Relaxed structures: amorphous Si63Al23Ca14 oxynitride with 17% N

A learned potential made each cell by melting and quenching, and DFT then relaxed it at 0 K.

A cell of the glass, with its volume free (Al9Ca5N11O52Si25), relaxed in r2SCAN+rVV10:
102
Lattice="10.8768 0 0 0 10.8768 0 0 0 10.8768" pbc="T T T"
Al 0.999 5.08 0.054
O 2.593 9.019 0.134
O 3.977 6.747 0.328
O 8.334 4.64 0.37
N 1.305 6.774 0.819
O 4.29 0.037 0.921
Si 2.742 7.645 0.929
Ca 6.128 5.788 0.963
Si 8.443 0.797 1.226
Si 10.767 7.606 1.191
Si 5.85 10.267 1.158
O 8.519 2.437 1.543
N 0.114 4.273 1.536
Si 9.454 4.962 1.495
O 9.541 6.578 1.598
O 6.925 0.518 1.652
O 9.51 10.682 1.883
O 6.164 3.74 2.078
O 5.908 9.043 2.217
O 2.928 8.262 2.491
Si 7.523 3.194 2.631
N 0.174 8.484 2.689
Ca 3.83 1.935 2.785
O 8.611 4.483 2.942
O 4.516 5.91 2.922
O 0.656 2.08 3.049
Si 0.807 3.694 2.979
O 2.512 3.952 3.096
O 7.106 6.732 3.168
Si 9.937 9.745 3.159
Si 1.639 7.945 3.49
Al 6.939 8.506 3.536
O 5.281 0.455 3.565
Si 3.195 5.343 3.672
O 1.911 6.325 3.704
O 7.604 2.138 3.826
O 8.594 9.083 3.802
O 2.455 0.53 3.989
Al 8.15 5.705 4.155
O 10.704 10.682 4.244
Si 0.962 1.018 4.284
Al 5.604 6.314 4.304
Ca 3.915 9.708 4.299
Si 6.252 1.408 4.417
O 0.219 4.29 4.364
O 5.301 2.706 4.631
N 5.774 8.09 4.961
O 1.849 8.568 4.952
O 6.775 5.155 5.129
O 3.986 5.262 5.18
O 9.407 6.013 5.281
O 6.963 0.455 5.505
O 0.685 1.823 5.656
Si 10.705 5.05 5.748
Al 4.711 3.669 5.944
Ca 10.495 8.09 6.023
O 3.337 2.742 6.295
O 0.827 6.17 6.278
Ca 2.821 6.948 6.677
Si 5.998 8.317 6.663
O 4.297 8.938 6.921
N 10.315 3.867 6.967
Al 6.906 5.155 6.95
Si 6.74 0.25 7.089
Si 0.345 2.374 7.143
O 5.131 0.594 7.234
N 6.741 6.918 7.288
N 5.758 3.902 7.408
N 6.842 9.505 7.542
N 2.602 0.403 7.599
Si 3.016 2.139 7.727
Si 4.045 10.374 7.75
O 7.719 1.177 7.9
N 10.762 1.018 8.101
O 1.608 2.872 8.067
N 9.6 7.676 8.076
O 8.368 5.269 8.178
Si 8.108 6.964 8.365
Si 9.779 4.377 8.538
Si 1.231 0.124 8.633
O 3.208 6.353 8.645
O 0.709 9.425 8.629
Al 9.126 0.958 8.865
O 4.06 2.501 8.932
Si 5.399 3.458 9.002
O 9.229 3.006 9.202
Si 10.155 8.795 9.193
O 9.008 9.992 9.226
Al 7.336 9.259 9.335
O 4.188 10.037 9.315
O 10.725 5.126 9.593
O 7.52 7.532 9.772
O 5.077 4.854 9.901
O 6.511 2.813 9.954
Si 3.623 5.618 9.965
O 1.958 0.421 10.139
O 8.626 1.128 10.555
Al 8.103 2.977 10.56
O 2.593 4.551 10.597
O 6.419 9.865 10.617
Si 3.258 10.398 10.582
O 10.287 8.474 10.796

A cell of the glass, with its volume free (Al9Ca6N11O53Si25), relaxed in r2SCAN+rVV10:
104
Lattice="10.9156 0 0 0 10.9156 0 0 0 10.9156" pbc="T T T"
O 1.177 0.038 0.2
O 7.758 4.525 0.181
O 3.322 5.436 0.174
O 8.026 1.912 0.635
O 5.501 2.795 0.705
O 10.608 5.563 0.959
Si 7.078 3.173 1.059
Al 8.87 5.768 1.086
O 5.651 6.187 1.312
O 0.155 3.046 1.464
Si 4.104 5.7 1.541
Si 6.235 9.794 1.542
N 8.177 7.364 1.634
O 7.851 10.05 1.598
O 2.67 2.226 1.889
Al 4.359 2.759 2.096
O 5.201 10.904 2.106
Si 10.714 4.549 2.222
O 3.287 6.837 2.349
Si 6.626 7.052 2.304
Ca 1.743 10.432 2.278
O 4.152 4.428 2.548
O 5.919 8.505 2.485
Si 1.24 2.555 2.655
N 7.083 3.516 2.711
O 9.091 4.815 2.662
Al 8.76 8.949 2.679
O 10.562 9.077 2.745
N 0.917 4.098 3.446
O 0.811 1.26 3.477
Si 4.816 0.313 3.692
N 5.049 1.997 3.714
O 10.713 6.585 3.69
Si 0.354 8.094 3.837
Si 7.719 4.727 3.861
N 6.77 6.263 3.877
Si 3.104 7.091 3.923
Si 6.72 2.4 3.956
O 3.308 10.759 3.989
O 7.668 1.093 4.111
N 2.01 8.368 4.081
O 8.23 9.419 4.28
O 4.485 7.584 4.625
O 2.724 5.695 4.709
O 5.78 10.415 4.699
Si 7.383 10.612 4.94
Ca 4.415 3.951 5.031
Si 1.448 4.663 4.983
O 8.904 4.979 5.098
N 6.99 3.601 5.162
Si 5.844 6.914 5.244
O 10.597 8.267 5.347
Al 2.721 9.683 5.253
Al 10.072 6.366 5.397
Ca 0.381 1.483 5.729
O 2.094 3.329 5.671
O 0.448 5.364 6.017
O 1.174 10.195 5.972
Si 8.388 3.739 6.189
O 5.431 5.706 6.227
O 6.408 8.035 6.295
N 9.362 2.453 6.445
O 7.578 10.903 6.529
O 9.061 6.995 6.676
Si 0.152 9.138 6.668
O 3.659 9.811 6.696
O 4.138 3.643 7.197
O 9.91 10.069 7.241
Al 2.47 3.053 7.499
O 3.113 1.403 7.597
O 0.655 7.975 7.691
Al 4.776 5.163 7.765
Si 8.443 10.464 7.835
O 0.78 2.683 7.911
N 8.608 4.568 7.893
Si 6.51 8.056 7.915
Si 3.26 10.765 7.923
Al 10.024 3.111 7.987
Si 8.702 6.283 8.022
O 7.714 9.056 8.312
O 3.476 6.074 8.429
O 7.181 6.672 8.515
O 1.879 10.294 8.677
O 5.183 8.317 8.77
O 5.683 4.567 9.094
O 4.484 10.776 9.065
Ca 4.874 2.39 9.157
O 7.171 2.48 9.218
Si 0.356 7.337 9.168
O 2.61 3.704 9.33
Al 7.329 4.237 9.28
O 9.663 6.874 9.255
N 8.627 0.189 9.353
O 1.193 6.024 9.532
Si 2.681 5.334 9.601
O 9.722 2.656 9.674
Si 4.601 9.338 9.943
Si 8.412 1.697 9.956
O 0.461 8.599 10.196
Si 1.75 9.718 10.225
Ca 0.96 2.168 10.29
Ca 8.583 9.073 10.489
N 3.189 9.054 10.75
O 5.966 9.513 10.882

A cell of the glass, with its volume free (Al9Ca6N11O53Si25), relaxed in r2SCAN+rVV10:
104
Lattice="10.893 0 0 0 10.893 0 0 0 10.893" pbc="T T T"
O 8.65 5.99 0.025
Al 10.434 5.961 0.102
O 8.627 3.31 0.169
O 2.173 3.876 0.179
Si 7.772 4.703 0.437
Al 4.937 0.24 0.488
Si 1.065 8.568 0.526
O 9.128 0.743 0.663
O 0.2 2.225 0.896
O 4.545 3.162 0.905
N 0.562 7.108 1.05
O 0.176 9.951 1.041
Si 9.48 2.286 1.067
O 2.485 9.011 1.2
Si 1.062 3.577 1.292
O 10.801 4.68 1.303
Ca 7.451 10.087 1.263
O 6.177 1.092 1.437
O 5.002 9.623 1.453
N 4.434 6.961 1.862
Si 3.902 8.561 1.949
O 7.669 4.781 2.146
Si 3.762 3.078 2.379
O 8.399 8.345 2.378
O 9.126 2.582 2.625
N 1.997 3.199 2.68
Al 0.635 6.637 2.85
Ca 6.825 6.848 2.937
O 4.296 4.467 3.049
Al 6.043 1.371 3.147
Ca 1.304 10.076 3.138
N 4.163 1.624 3.177
Si 3.852 6.035 3.189
Si 8.13 3.674 3.273
O 2.257 6.209 3.404
O 0.027 8.203 3.509
O 3.477 8.969 3.509
O 7.416 0.335 3.562
Si 9.319 8.48 3.708
O 6.772 2.937 3.78
O 10.329 5.793 3.787
O 0.738 1.319 4.246
O 9.538 10.064 4.166
Si 1.451 2.828 4.258
N 4.851 6.596 4.526
O 8.635 4.226 4.695
Si 8.33 0.026 4.848
Si 3.913 1.373 4.843
O 8.284 7.884 4.852
O 0.422 3.776 5.036
Al 4.142 8.241 4.96
Si 10.099 4.938 5.122
O 2.794 2.579 5.249
N 5.559 1.329 5.365
O 0.969 10.08 5.479
Si 0.12 0.63 5.636
Al 6.5 2.9 5.605
N 3.616 10.798 5.719
N 9.354 1.008 5.847
O 5.453 4.218 5.939
O 5.466 8.985 5.883
O 7.321 10.241 5.947
Si 5.322 5.837 6.009
O 2.865 8.248 6.191
Al 7.213 8.296 6.238
Si 5.462 10.683 6.201
Si 2.377 9.837 6.331
O 6.678 6.568 6.549
N 9.916 5.547 6.661
O 0.856 1.198 6.953
O 7.574 2.716 6.95
O 4.131 5.979 7.075
Ca 3.264 3.788 7.265
Si 8.715 1.669 7.352
O 1.729 5.334 7.492
O 0.818 7.531 7.577
Si 0.238 5.918 7.72
Al 2.744 6.899 7.655
O 5.446 0.144 7.787
O 10.187 9.635 7.79
O 7.873 8.457 7.932
O 1.953 9.89 7.889
O 9.917 2.421 8.184
Ca 8.158 5.91 8.317
Si 0.69 8.972 8.303
N 8.066 0.415 8.373
Si 0.454 1.681 8.459
Si 8.716 9.717 8.513
O 1.755 2.501 8.851
Si 6.454 0.571 8.996
O 10.541 5.834 9.231
O 3.063 7.233 9.291
O 4.149 3.551 9.361
O 0.122 0.554 9.609
O 6.192 2.055 9.626
O 0.733 8.82 9.871
O 9.079 9.579 10.135
Al 2.906 2.512 10.177
O 6.152 10.449 10.2
Si 5.455 3.322 10.346
N 6.353 4.716 10.474
Ca 3.851 5.847 10.639
O 3.509 0.99 10.743
Si 10.183 10.655 10.75

A cell of the glass, with its volume free (Al9Ca5N11O52Si25), relaxed in r2SCAN+rVV10:
102
Lattice="11.0548 0 0 0 11.0548 0 0 0 11.0548" pbc="T T T"
O 2.171 6.211 0.1
Si 5.54 6.763 0.077
O 3.063 10.066 0.071
O 4.557 8.092 0.157
O 0.594 10.944 0.223
O 7.312 0.081 0.364
O 9.659 9.024 0.713
O 4.858 1.989 1.159
Si 3.232 2.189 1.207
Si 4.071 9.33 1.163
N 2.887 3.869 1.327
Ca 6.296 3.963 1.337
Al 6.146 0.799 1.432
O 6.067 6.343 1.503
Si 9.056 8.12 1.906
Al 0.768 0.703 1.994
O 10.826 2.103 2.045
N 5.272 10.258 1.956
O 8.578 6.578 2.052
O 2.422 1.205 2.218
O 3.171 8.577 2.307
O 7.639 8.841 2.31
O 7.133 1.811 2.507
Al 2.092 4.59 2.81
O 0.29 4.611 2.899
Al 6.948 6.701 2.968
O 10.301 8.06 2.964
Si 6.283 9.416 3.018
O 0.142 10.534 2.958
Si 10.647 3.155 3.215
O 5.489 7.966 3.349
O 9.045 3.44 3.519
O 6.599 5.042 3.541
O 3.328 6.205 3.547
Si 3.796 7.808 3.601
Si 7.961 2.18 3.836
Si 10.798 9.332 3.894
Ca 9.768 6.014 4.018
N 2.525 3.733 4.345
O 6.805 10.21 4.331
O 7.698 7.302 4.568
O 0.157 2.636 4.69
O 9.439 9.575 4.747
O 0.876 8.795 4.831
N 8.656 1.098 4.86
O 6.84 2.829 4.878
Si 6.447 4.39 5.011
Al 3.511 5.059 4.982
O 3.612 8.597 4.961
Si 8.243 10.577 5.117
Si 1.616 2.946 5.486
O 4.957 4.322 5.543
O 0.226 6.41 5.683
O 5.421 6.908 5.883
Si 7.061 6.876 5.996
N 7.534 5.214 6.076
O 2.033 1.568 6.252
O 2.987 6.061 6.307
Al 0.861 8.062 6.39
Ca 9.934 2.258 6.572
Al 3.786 9.157 6.593
Ca 6.485 1.397 6.713
O 1.121 3.993 6.716
N 7.97 10.414 6.823
O 2.083 9.535 6.932
O 5.329 9.991 6.923
Si 0.364 5.436 6.998
O 10.815 0.342 7.14
Si 4.32 6.538 7.058
Al 1.493 0.172 7.219
O 9.909 4.779 7.259
N 7.279 7.774 7.449
O 10.448 8.716 7.413
Si 8.287 4.568 7.475
Si 6.755 9.445 7.552
Al 9.621 10.296 7.709
N 7.986 2.964 7.786
O 3.966 7.893 7.865
O 4.949 5.448 8.029
N 0.805 6.69 8.12
O 7.786 5.434 8.734
Si 10.699 7.732 8.735
O 1.928 0.069 8.916
O 5.503 3.096 8.899
Si 7.732 7.023 8.946
O 6.998 1.064 9.056
Si 7.112 2.709 9.25
Si 4.618 4.409 9.206
O 6.814 9.66 9.168
O 9.26 7.401 9.372
O 3.037 4.095 9.535
N 9.33 10.555 9.553
Ca 2.546 7.828 9.748
O 0.345 8.757 9.86
Si 7.655 10.872 9.899
O 6.75 7.238 10.183
Si 2.113 0.189 10.462
Si 10.43 9.875 10.636
O 7.445 3.202 10.704
N 4.774 5.306 10.672
O 2.638 1.647 10.819
Si 3.044 4.903 11.022

A cell of the glass, with its volume free (Al10Ca5N10O53Si24), relaxed in r2SCAN+rVV10:
102
Lattice="10.9583 0 0 0 10.9583 0 0 0 10.9583" pbc="T T T"
Si 0.471 9.621 0.063
N 0.765 5.779 0.167
O 4.257 9.579 0.442
O 3.55 1.546 0.634
O 6.901 4.941 0.623
O 3.451 5.187 0.707
O 6.65 1.891 0.751
O 7.673 7.473 0.862
N 1.861 10.362 0.867
Si 9.264 10.535 0.932
O 0.863 2.047 1.043
Ca 4.931 3.715 0.989
O 2.448 7.591 1.112
O 7.715 10.222 1.072
O 9.621 3.694 1.182
Si 2.114 5.896 1.22
Si 2.147 1.079 1.335
Si 2.983 9.078 1.367
N 10.376 9.26 1.409
O 9.387 1.079 1.637
Si 10.418 2.367 1.812
Al 8.018 4.318 1.846
Al 6.908 1.647 2.498
Si 7.888 7.311 2.462
O 7.034 3.328 2.797
O 1.832 5.405 2.784
O 2.548 1.265 2.915
N 8.447 5.778 2.888
O 5.327 1.053 3.025
Si 10.33 8.942 3.038
O 3.213 9.131 3.005
O 6.409 7.755 3.079
O 8.789 8.413 3.254
O 3.887 3.421 3.358
Si 3.999 1.807 3.521
N 10.506 2.392 3.479
O 7.958 0.908 3.822
O 4.218 6.305 3.754
O 10.146 10.469 3.795
Al 3.133 4.985 3.893
Si 9.569 1.101 3.959
N 0.564 8.323 4.018
Si 5.555 6.949 4.238
Si 2.127 8.936 4.221
Ca 6.95 9.818 4.348
Si 8.088 5.412 4.488
O 6.533 5.797 4.79
Ca 1.366 2.727 4.901
N 1.848 10.455 4.944
O 3.8 1.437 5.092
O 8.308 3.925 5.097
O 5.305 8.215 5.272
Al 0.115 10.225 5.355
O 8.959 6.359 5.55
O 2.735 8.032 5.519
O 10.225 0.937 5.596
O 2.528 4.699 5.59
Si 2.999 0.253 5.863
O 8.162 9.3 5.996
Ca 0.433 6.977 6.063
Si 4.092 8.505 6.353
O 4.047 10.138 6.504
Si 7.859 3.614 6.625
O 10.949 3.229 6.737
O 10.688 9.251 6.728
O 6.293 3.446 6.797
O 2.08 1.164 6.869
Si 10.058 1.906 6.937
O 8.489 2.192 7.013
Si 8.297 6.372 7.096
O 6.788 6.793 7.216
Si 9.131 9.03 7.208
Al 2.817 4.929 7.395
O 8.466 4.815 7.562
O 4.284 7.769 7.748
O 4.314 2.173 7.766
O 9.288 7.465 7.775
N 1.259 5.836 8.033
Si 5.278 3.447 8.064
N 4.504 4.94 8.12
O 10.438 0.954 8.154
Si 2.799 1.82 8.194
O 2.142 3.321 8.285
Al 0.518 4.099 8.259
Al 5.429 6.509 8.261
O 8.67 9.925 8.487
Si 9.369 0.278 9.168
O 2.794 0.657 9.279
O 6.074 2.962 9.443
O 10.455 3.625 9.5
O 8.14 1.229 9.615
Al 1.034 6.775 9.635
O 6.326 6.867 9.784
O 5.636 0.316 9.873
O 0.864 8.498 9.922
Si 6.65 1.576 10.142
O 8.935 5.828 10.27
Al 3.974 0.208 10.495
N 10.231 10.733 10.484
Ca 6.403 9.143 10.644
Si 7.462 6.205 10.742
Al 10.262 4.759 10.765

A cell of the glass, with its volume free (Al8Ca6N10O51Si24), relaxed in r2SCAN+rVV10:
99
Lattice="10.9283 0 0 0 10.9283 0 0 0 10.9283" pbc="T T T"
O 0.785 7.819 0.039
O 10.157 3.688 0.266
Ca 6.992 9.134 0.251
O 7.802 0.397 0.649
O 1.768 4.12 0.764
O 8.704 7.731 0.959
Si 5.8 3.938 1.14
Al 10.463 7.529 1.167
O 4.988 8.059 1.22
O 5.111 2.48 1.257
Al 3.737 9.278 1.281
N 0.2 0.568 1.38
Si 0.212 4.391 1.357
O 4.361 10.923 1.505
O 4.882 5.179 1.571
O 10.807 5.915 1.658
Ca 9.044 2.096 1.789
Si 5.061 1.226 2.301
O 7.066 3.819 2.272
Al 5.2 6.73 2.322
O 10.62 8.852 2.317
Ca 1.909 1.962 2.401
Al 8.077 7.797 2.583
O 2.641 9.046 2.591
O 7.134 9.265 2.623
Si 10.645 10.408 2.6
N 0.137 3.391 2.738
O 6.987 6.366 2.692
O 6.568 0.928 2.829
O 9.142 0.024 3.082
Si 7.539 10.644 3.341
Si 7.337 4.921 3.472
O 4.1 1.755 3.553
O 0.876 10.66 3.759
N 8.963 4.969 3.915
O 4.905 7.067 4.004
Si 2.046 9.505 4.003
Si 10.165 3.696 4.083
O 8.884 7.741 4.092
O 2.659 5.84 4.38
O 9.179 2.413 4.513
O 0.094 6.164 4.555
Si 9.463 6.398 4.679
N 6.396 4.914 4.947
O 1.453 8.283 4.909
O 7.264 10.64 4.923
O 3.108 10.188 5.009
Si 1.471 6.701 5.109
Al 4.412 2.226 5.274
Si 5.584 6.408 5.281
O 10.877 3.591 5.578
N 6.231 2.269 5.655
O 3.407 3.667 5.721
Si 3.153 5.239 5.83
O 6.55 7.447 6.044
Si 7.066 0.852 6.064
Si 9.501 2.637 6.221
Si 6.725 3.779 6.3
O 9.088 6.538 6.3
O 4.474 5.998 6.439
O 3.571 1.296 6.476
O 8.436 3.929 6.537
Si 2.752 10.828 6.482
O 8.573 1.238 6.607
O 1.213 0.342 6.688
N 1.829 5.972 6.66
Si 7.828 7.398 7.008
Ca 1.625 2.61 7.072
O 6.334 0.01 7.254
O 8.13 8.95 7.314
O 10.351 2.466 7.644
O 3.275 9.866 7.659
Ca 10.231 10.873 7.739
N 6.212 4.071 7.873
Al 9.016 5.26 7.873
Si 1.21 6.273 8.236
Si 6.934 9.758 8.176
O 7.77 6.463 8.306
O 10.66 5.636 8.359
O 1.393 7.889 8.49
Ca 4.815 5.449 9.033
Al 4.142 9.363 8.99
O 8.678 3.98 9.102
N 5.824 8.906 9.083
Si 7.074 3.534 9.2
O 8.043 10.404 9.213
O 1.168 3.144 9.333
O 2.21 5.577 9.34
O 7.114 1.936 9.483
Al 10.27 3.071 9.467
N 0.608 10.229 9.64
O 3.78 3.703 9.907
Si 1.397 8.779 9.884
N 9.753 1.336 9.972
Si 8.138 0.85 10.095
Si 2.266 4.075 10.113
O 3.043 9.113 10.393
O 6.448 4.23 10.583
Si 10.886 0.339 10.702
